Relaxed structures: amorphous Ta50Bi36Ti14 oxide

A learned potential made each cell by melting and quenching, and DFT then relaxed it at 0 K.

A cell of the glass, with its volume free (Bi12O68Ta16Ti5), relaxed in r2SCAN+rVV10:
101
Lattice="11.2803 0 0 0 11.2803 0 0 0 11.2803" pbc="T T T"
O 8.036 4.678 0.182
O 1.106 8.656 0.238
Ta 2.556 9.96 0.223
O 2.241 2.778 0.361
Ta 6.867 2.996 0.516
O 6.334 1.156 0.572
Ta 9.35 0.407 0.795
Bi 8.026 8.051 0.768
O 3.754 4.861 0.902
O 6.43 9.603 1.094
O 10.735 6.599 1.172
Bi 2.661 6.717 1.247
O 8.572 2.037 1.33
O 9.066 9.864 1.405
O 1.518 11.018 1.432
Ta 5.414 11.061 1.508
O 3.788 10.035 1.896
Ta 2.756 3.482 2.184
O 6.348 3.45 2.231
O 4.081 1.557 2.332
O 1.525 4.963 2.413
Ta 10.645 5.351 2.641
O 10.17 0.464 2.673
O 10.533 3.496 2.764
Bi 11.08 9.492 2.788
O 4.227 7.076 2.949
O 1.652 2.291 3.098
O 8.837 5.75 3.103
O 1.867 8.472 3.192
O 6.163 0.067 3.254
Bi 2.49 0.298 3.318
O 4.019 4 3.579
Bi 9.335 2.09 3.749
Bi 5.962 5.735 3.683
Bi 5.408 2.285 3.979
O 9.536 8.441 4.006
Bi 7.379 9.653 4.211
O 11.061 6.063 4.303
Ta 3.209 7.913 4.354
O 0.376 10.489 4.636
Ti 9.122 6.831 4.708
O 7.331 7.186 4.752
O 6.612 4.088 5.064
O 8.807 10.979 5.138
O 3.587 1.647 5.319
O 3.853 9.364 5.323
O 4.723 6.527 5.389
Bi 1.792 4.878 5.48
O 10.582 1.801 5.606
O 2.122 7.03 5.55
O 9.025 4.77 5.978
O 6.308 9.925 6.009
Ta 10.476 11.075 6.007
O 9.5 7.204 6.624
O 1.488 2.921 6.709
Ta 7.382 4.04 6.809
Ta 2.705 1.46 6.918
O 1.124 0.396 6.954
O 0.488 5.437 7.004
Ti 4.933 9.401 6.96
O 7.531 2.245 7.193
O 3.131 5.024 7.203
O 10.647 9.675 7.206
Ta 4.515 6.234 7.285
O 3.786 11.024 7.36
Ti 11.133 2.255 7.523
O 5.796 4.82 7.465
Ta 10.043 5.612 7.474
O 6.023 7.801 7.686
Bi 1.544 9.322 7.722
O 3.654 8 7.792
O 9.834 0.892 7.854
O 7.798 10.393 8.073
O 10.147 3.594 8.155
O 8.171 5.058 8.395
Bi 8.132 8.326 8.463
O 3.559 1.943 8.582
Ta 8.021 0.833 8.681
O 0.571 7.942 8.932
O 6.082 0.975 9.045
O 5.136 9.786 8.958
O 0.876 2.102 9.116
Ta 4.395 0.276 9.232
O 4.551 6.184 9.397
O 10.22 5.878 9.454
Ti 4.982 7.98 9.646
O 2.343 10.458 9.633
O 8.154 2.604 9.886
Ta 9.127 4.225 10.024
Bi 3.578 4.264 10.092
O 6.748 7.933 10.24
O 8.48 0.121 10.399
O 9.495 8.179 10.506
Ta 0.062 7.237 10.565
O 5.488 3.488 10.653
O 1.502 5.999 10.724
Ti 0.634 2.297 10.843
O 10.687 3.635 10.956
O 3.794 8.386 11.022
O 4.1 0.071 11.118
O 10.972 0.793 11.262

A cell of the glass, with its volume free (Bi12O66Ta16Ti4), relaxed in r2SCAN+rVV10:
98
Lattice="11.3654 0 0 0 11.3654 0 0 0 11.3654" pbc="T T T"
O 4.999 4.103 0.022
Ti 2.449 0.378 0.065
O 4.144 8.288 0.412
O 6.631 10.003 0.462
O 0.698 1.35 0.591
O 7.608 3.007 0.566
Ta 1.676 3.119 0.759
O 7.288 6.007 0.828
O 4.008 11.103 0.846
Bi 5.137 6.248 1.126
O 9.074 10.53 1.234
O 2.35 4.992 1.28
Bi 10.867 6.076 1.276
Ta 10.915 11.164 1.343
Ta 8.11 8.952 1.381
O 1.473 10.543 1.359
Ti 7.931 4.453 1.543
Ta 5.008 9.697 1.528
O 9.79 7.786 1.951
O 6.353 8.106 2.093
O 2.816 2.308 2.269
O 10.154 1.232 2.378
O 0.541 3.256 2.407
O 9.517 4.404 2.534
O 1.477 7.752 2.519
Ti 2.152 6.089 2.731
O 6.706 4.469 2.886
O 10.976 10.007 2.926
O 5.859 10.9 2.982
O 4.094 9.231 3.218
Ta 10.08 2.783 3.373
O 3.758 6.283 3.431
O 8.391 9.033 3.357
Bi 1.896 9.751 3.473
Ta 1.954 2.773 3.855
Bi 6.302 2.58 3.968
Ta 10.222 8.429 3.962
O 1.673 4.863 4.128
O 10.748 6.593 4.102
O 8.471 2.491 4.287
Bi 7.126 7.292 4.393
O 1.947 1.073 4.636
O 3.618 3.503 4.592
Ta 5.2 10.344 4.682
O 11.334 2.887 4.763
O 0.35 9.021 5.142
Ta 3.57 5.339 5.262
O 6.151 8.899 5.344
O 5.329 6.013 5.382
O 5.843 0.617 5.527
O 9.071 8.219 5.508
O 3.49 10.373 5.51
Bi 0.159 5.43 5.777
O 6.146 3.302 5.936
O 2.075 6.529 5.876
O 7.988 6.151 6.323
Bi 2.193 0.521 6.735
O 3.756 4.712 7.036
O 10.959 7.142 7.047
Bi 1.372 8.379 7.076
Ta 6.029 1.724 7.224
Bi 9.943 2.313 7.201
O 1.337 2.498 7.163
O 3.879 1.664 7.269
Bi 6.106 5.379 7.373
Ta 9.001 7.457 7.38
O 7.877 1.981 7.559
O 4.906 7.233 7.83
O 9.132 9.275 7.897
O 6.147 0.148 8.241
O 10.625 0.509 8.165
O 1.043 5.122 8.3
Bi 2.84 3.339 8.421
O 7.44 7.295 8.583
O 5.502 2.992 8.667
O 10.093 3.622 8.813
O 0.206 9.136 8.85
O 9.549 6.286 8.949
Ta 10.021 10.429 9.133
O 2.711 7.883 9.265
Ta 11.062 5.092 9.535
Ta 4.61 7.956 9.485
O 5.271 9.645 9.573
O 7.308 4.61 9.709
O 8.367 10.993 9.837
O 2.251 10.812 10.001
Ti 6.525 11.034 9.962
Ta 7.936 6.376 10.25
O 5.78 6.725 10.423
Ta 6.249 3.153 10.501
O 6.013 1.239 10.675
O 0.25 6.704 10.68
Bi 1.341 8.743 10.69
O 2.829 2.2 10.918
O 0.518 4.005 10.92
O 10.878 10.448 10.891
O 8.482 8.055 11.079
O 9.408 5.291 11.277

A cell of the glass, with its volume free (Bi11O69Ta17Ti5), relaxed in r2SCAN+rVV10:
102
Lattice="11.4247 0 0 0 11.4247 0 0 0 11.4247" pbc="T T T"
Ta 11.172 3.258 0.002
O 10.267 1.615 0.083
O 7.326 10.482 0.207
O 9.711 4.661 0.285
Ta 7.632 3.897 0.691
O 2.879 9.821 0.959
O 0.379 11.074 1.134
O 6.422 2.597 1.321
O 6.583 7.71 1.334
O 10.79 6.68 1.413
O 4.795 0.228 1.549
O 2.932 3.334 1.526
O 5.052 5.765 1.764
O 11.397 3.785 1.867
Ta 3.317 5.148 1.902
O 8.108 5.59 1.885
O 1.983 6.454 1.943
Bi 2.25 0.14 2.09
O 8.13 0.686 2.245
Bi 4.762 9.316 2.215
Bi 8.323 9.854 2.238
O 8.87 3.349 2.273
Ti 9.948 4.96 2.29
Ta 6.206 0.994 2.447
O 0.774 9.198 2.896
Ta 6.464 6.495 3.029
Ta 0.559 7.325 3.023
O 6.482 10.454 3.176
Bi 9.597 1.69 3.523
O 3.374 10.25 3.63
O 10.723 5.899 3.724
O 7.975 7.629 3.7
O 3.41 4.951 3.825
O 5.169 7.595 3.809
O 0.764 0.431 3.877
O 9.625 10.667 3.89
O 5.623 1.805 3.982
O 6.298 4.905 3.991
O 1.782 7.01 4.422
O 10.745 8.212 4.542
Ta 11.387 10.212 4.46
Ti 9.271 6.98 4.776
Bi 1.492 2.702 4.889
O 8.246 2.483 5.039
O 8.722 5.224 5.086
O 10.837 3.131 5.221
Bi 6.193 3.309 5.43
Ta 3.037 5.914 5.439
Bi 3.558 9.787 5.738
O 1.467 9.911 5.752
O 3.799 2.49 5.964
O 1.802 4.648 6.048
Ti 9.347 3.878 6.059
O 10.733 10.981 6.219
O 3.306 7.697 6.342
O 8.841 7.648 6.359
O 4.612 5.646 6.52
O 1.366 1.765 6.775
Bi 7.79 9.51 6.937
O 6.012 8.326 7.177
O 8.037 3.54 7.455
O 10.191 4.867 7.458
Ta 0.724 11.134 7.492
O 2.776 11.271 7.538
Ta 3.407 1.697 7.574
Ti 4.721 7.22 7.644
Bi 10.829 7.711 7.79
O 5.125 1.305 8.147
Bi 0.778 4.068 8.189
O 0.493 9.475 8.275
O 1.981 5.941 8.463
O 9.135 8.858 8.509
O 7.32 10.66 8.845
O 0.019 0.763 8.876
O 2.817 2.956 8.908
O 3.478 8.266 8.866
Ti 8.833 4.145 8.979
O 4.879 6.295 9.304
O 10.421 3.398 9.564
O 8.654 5.838 9.706
O 11.086 6.948 9.782
Ta 2.902 6.613 9.932
O 6.832 8.148 10.019
Bi 5.919 0.711 10.102
Ta 8.179 9.609 10.208
O 4.562 10.524 10.151
O 1.692 10.781 10.209
O 7.956 3.168 10.411
Ta 3.021 9.522 10.499
O 9.914 10.457 10.54
O 1.127 4.307 10.552
O 1.816 7.875 10.717
Ta 11.367 0.139 10.821
O 4.275 2.021 10.85
Ta 2.854 3.119 10.96
Ta 9.843 6.607 11.052
Ta 5.909 6.977 11.094
O 3.399 5.092 11.194
O 1.339 1.924 11.267
O 6.512 5.165 11.27
O 4.221 7.782 11.352
O 8.987 8.185 11.406

A cell of the glass, with its volume free (Bi12O66Ta16Ti4), relaxed in r2SCAN+rVV10:
98
Lattice="11.4759 0 0 0 11.4759 0 0 0 11.4759" pbc="T T T"
O 4.381 7.662 0.129
O 10.819 2.615 0.357
O 7.117 1.652 0.569
Ta 1.2 2.438 0.682
O 10.503 5.383 0.845
O 3.126 10.251 0.863
O 8.782 9.755 0.963
Ta 7.918 0.024 1.216
O 4.513 2.866 1.537
O 1.535 4.117 1.48
Bi 10.537 8.674 1.52
O 0.488 10.28 1.729
Bi 9.299 3.178 1.795
O 1.571 6.754 1.926
Bi 4.727 8.846 1.911
O 9.256 1.047 2.075
O 2.017 1.406 2.207
Ti 0.22 5.334 2.342
Ta 2.014 10.769 2.631
O 6.729 11.17 2.619
O 4.039 0.05 2.901
Ta 3.864 2.008 2.974
O 2.875 8.994 3.036
O 10.878 3.744 3.076
O 10.616 6.655 3.098
O 4.34 6.822 3.104
Ta 2.353 7.09 3.633
O 9.859 9.183 3.796
O 1.369 5.394 4.009
O 5.321 1.796 4.228
O 5.654 4.337 4.23
O 3.086 3.135 4.308
O 5.542 9.351 4.295
O 1.337 11.058 4.287
Ta 5.653 11.197 4.292
O 1.009 8.116 4.495
Ta 10.614 7.791 4.671
Ta 5.121 6.001 4.78
Bi 1.113 3.502 5.046
O 9.491 6.321 5.425
O 3.333 6.658 5.36
O 6.505 7.012 5.447
O 4.054 11.255 5.44
Ti 4.922 3.146 5.736
O 6.889 11.469 5.712
Bi 0.083 11.104 6.154
O 4.613 4.904 6.414
O 1.408 1.302 6.519
O 10.591 8.366 6.546
O 6.364 2.603 6.6
O 1.917 4.454 6.728
Bi 6.066 8.795 6.676
O 3.73 2.17 6.886
Ta 3.174 0.237 7.025
O 1.861 10.222 7.013
O 1.551 6.974 7.132
Ta 9.133 6.861 7.174
Ta 7.14 1.016 7.422
Ta 3.077 6.029 7.436
O 8.037 8.316 7.468
O 8.832 1.715 7.61
O 4.58 7.43 7.664
O 7.905 5.545 7.844
O 4.954 11.248 7.824
O 10.857 10.53 8.32
O 7.478 10.791 8.344
Bi 1.951 2.857 8.424
Bi 0.603 8.447 8.419
O 10.428 6.693 8.532
O 2.66 0.67 8.93
O 3.308 4.64 8.877
O 6.444 1.427 9.172
O 11.31 1.736 9.158
O 2.882 7.029 9.38
O 6.214 8.921 9.371
Ti 5.697 10.874 9.527
Bi 9.294 2.288 9.73
O 9.515 4.526 9.715
Ta 7.536 5.456 9.724
Ta 4.657 7.791 9.741
O 3.933 9.681 9.676
O 5.788 6.191 9.81
Ti 11.38 11.467 9.807
Bi 8.504 9.583 9.868
O 1.238 10.02 10.06
O 0.786 5.305 10.158
Ta 10.552 6.018 10.513
O 7.203 3.88 10.625
Ta 2.801 10.98 10.607
O 9.744 11.455 10.605
O 8.501 6.728 10.665
O 4.614 0.393 10.752
O 2.345 3.021 10.777
O 10.948 7.867 10.819
Bi 5.508 2.481 10.915
Bi 2.733 5.286 10.936
O 7.029 10.754 10.974
O 1.322 0.685 11.247

A cell of the glass, with its volume free (Bi12O68Ta16Ti5), relaxed in r2SCAN+rVV10:
101
Lattice="11.3884 0 0 0 11.3884 0 0 0 11.3884" pbc="T T T"
O 7.112 0.546 0.08
O 5.089 3.818 0.24
Ta 1.983 9.746 0.189
O 4.461 6.892 0.415
Bi 7.128 2.821 0.452
O 0.195 9.237 0.603
Ta 9.807 4.962 0.749
O 3.911 10.22 0.66
O 7.951 5.045 0.754
O 9.948 6.968 0.757
O 3.031 1.96 1.028
O 9.69 3.012 1.201
Ti 3.569 3.871 1.289
O 2.39 5.314 1.555
O 2.523 8.404 1.648
Ta 3.724 6.748 2.081
Bi 0.312 7.476 2.077
O 5.837 2.408 2.183
O 1.987 11.001 2.209
O 10.99 5.155 2.27
O 0.687 2.266 2.418
O 5.827 10.618 2.357
O 4.733 5.123 2.495
Ta 3.992 10.025 2.567
O 8.222 1.18 2.732
Ta 10.085 1.843 2.722
Ta 2.332 1.487 2.929
O 10.778 0.1 3.129
Ti 6.456 0.857 3.063
O 4.689 8.234 3.055
O 3.302 3.126 3.175
O 4.035 0.387 3.592
O 11.122 8.846 3.584
O 2.423 6.616 3.744
Ti 5.36 3.772 3.831
Bi 1.206 4.774 3.833
Ta 0.731 10.371 3.946
O 6.911 4.59 4.022
O 2.576 9.532 4.066
O 10.042 2.853 4.213
O 1.578 0.922 4.616
O 5.799 2.07 4.55
O 6.567 11.173 4.764
O 11.121 6.049 4.868
Bi 7.542 9.306 4.965
Bi 8.675 4.494 5.186
O 4.323 4.432 5.256
Bi 3.491 7.985 5.332
Ta 4.932 0.58 5.644
O 0.411 10.381 5.773
O 9.08 10.246 5.955
O 3.603 1.933 6.101
O 4.145 10.341 6.088
O 1.881 5.165 6.247
O 1.609 7.966 6.306
O 7.868 2.935 6.404
Ta 0.317 6.58 6.572
Ta 3.306 3.826 6.742
O 6.435 8.934 6.676
Bi 1.731 0.67 6.948
O 8.025 5.776 6.939
O 10.435 7.975 6.977
O 5.877 0.902 7.233
Ta 10.426 9.947 7.248
O 1.636 2.871 7.403
O 10.969 0.526 7.615
O 10.625 5.153 7.604
O 5.157 3.456 7.709
O 3.769 8.112 7.679
Ta 6.907 2.393 7.906
Ta 5.295 9.261 8.174
O 0.797 9.636 8.253
O 3.304 4.806 8.437
Ti 2.049 8.348 8.41
Ta 8.909 5.404 8.492
O 1.088 6.792 8.531
O 8.103 1.098 8.673
O 9.319 9.951 8.767
O 3.938 10.466 8.848
O 8.108 3.783 8.947
Bi 10.172 1.958 9.004
Bi 1.136 4.533 9.177
O 6.486 10.538 9.283
O 3.495 1.958 9.431
O 5.774 8.046 9.425
O 8.486 6.87 9.585
Ta 4.615 3.91 9.67
O 5.817 5.33 9.701
O 6.021 2.437 9.778
O 0.63 2.514 10.205
O 2.322 8.526 10.247
Ta 8.19 10.997 10.233
O 10.342 4.889 10.326
Bi 4.89 0.264 10.368
Bi 10.093 8.272 10.374
O 9.8 0.612 10.568
O 1.878 0.049 10.723
Ti 2.211 1.877 10.706
O 2.837 3.961 10.791
Bi 6.52 6.869 11.004
O 8.499 9.382 11.196

A cell of the glass, with its volume free (Bi11O67Ta17Ti4), relaxed in r2SCAN+rVV10:
99
Lattice="11.22 0 0 0 11.22 0 0 0 11.22" pbc="T T T"
O 8.203 5.654 0.138
O 3.875 7.455 0.303
O 5.773 9.301 0.368
O 8.488 10.872 0.51
Bi 10.519 10.063 0.63
O 2.926 1.801 0.697
O 3.633 4.628 0.694
O 1.893 9.009 0.708
Ti 3.792 9.463 0.656
O 0.142 0.734 1.119
Ta 4.701 1.768 1.134
O 1.706 6.171 1.363
Ta 6.871 10.509 1.35
Ta 7.365 4.531 1.513
O 5.954 5.955 1.515
Ta 0.037 5.118 1.737
O 4.202 10.978 1.709
O 5.952 3.244 1.809
O 9.356 4.051 1.813
Ta 4.062 6.15 1.805
O 1.03 3.565 2.034
O 10.538 7.062 2.015
O 7.416 9.115 2.5
O 6.212 0.637 2.564
O 10.255 9.794 2.762
O 3.708 7.709 2.884
Bi 0.92 1.436 3.009
O 4.071 2.015 3.084
O 7.626 4.843 3.368
O 2.543 10.559 3.442
O 3.898 5.152 3.488
Ta 10.365 8.136 3.515
Ta 4.409 0.107 3.73
O 10.802 5.117 3.657
O 10.388 2.306 3.799
Ta 9.262 3.78 3.983
O 5.395 9.82 4.15
Bi 5.427 3.422 4.259
O 5.874 7.18 4.345
O 7.768 2.474 4.366
Ta 7.011 8.663 4.414
O 8.797 7.726 4.465
Bi 1.895 4.402 4.624
O 0.615 8.484 4.641
Ti 3.968 7.223 4.691
O 8.036 10.558 4.665
O 2.22 6.412 5.016
O 0.42 0.078 5.072
O 5.595 1.209 5.115
Ta 1.824 9.953 5.117
O 3.409 0.156 5.492
Ta 7.641 0.893 5.491
O 3.247 8.662 5.485
O 3.614 3.349 5.602
O 9.435 4.352 5.745
O 6.887 8.754 6.273
O 9.09 1.387 6.518
O 4.355 6.599 6.617
O 6.723 4.947 6.701
Ti 4.737 0.371 6.839
O 1.347 2.067 6.815
Bi 8.648 5.992 6.808
O 1.716 4.666 6.921
O 6.641 0.271 7.148
Bi 11.01 0.572 7.135
O 1.575 10.06 7.077
Bi 2.036 6.781 7.262
Ta 2.806 3.06 7.379
O 10.924 7.149 7.645
O 9.314 9.556 7.63
Ti 5.548 5.815 7.717
O 4.287 1.784 7.799
O 4.079 10.286 7.899
O 4.289 4.379 8.059
Bi 7.244 9.45 8.186
O 6.756 7.194 8.39
O 8.938 4.964 8.675
Ta 10.338 8.446 8.877
Ta 2.373 10.22 8.885
O 1.687 0.721 9.285
O 2.46 3.296 9.314
O 2.349 8.354 9.296
O 0.233 9.893 9.359
Bi 6.567 2.034 9.632
O 10.062 2.518 9.694
O 2.478 5.9 9.742
O 5.469 5.555 9.788
O 8.74 8.299 9.897
Ta 3.831 4.55 10.016
Ta 9.349 4.116 10.242
O 0.017 7.467 10.441
O 3.587 10.4 10.436
O 4.895 2.871 10.565
Bi 6.812 7.19 10.64
Bi 1.066 2.188 10.734
Ta 1.787 7.348 10.95
O 7.712 3.25 11.006
O 10.943 4.776 11.063
O 6.02 0.748 11.213
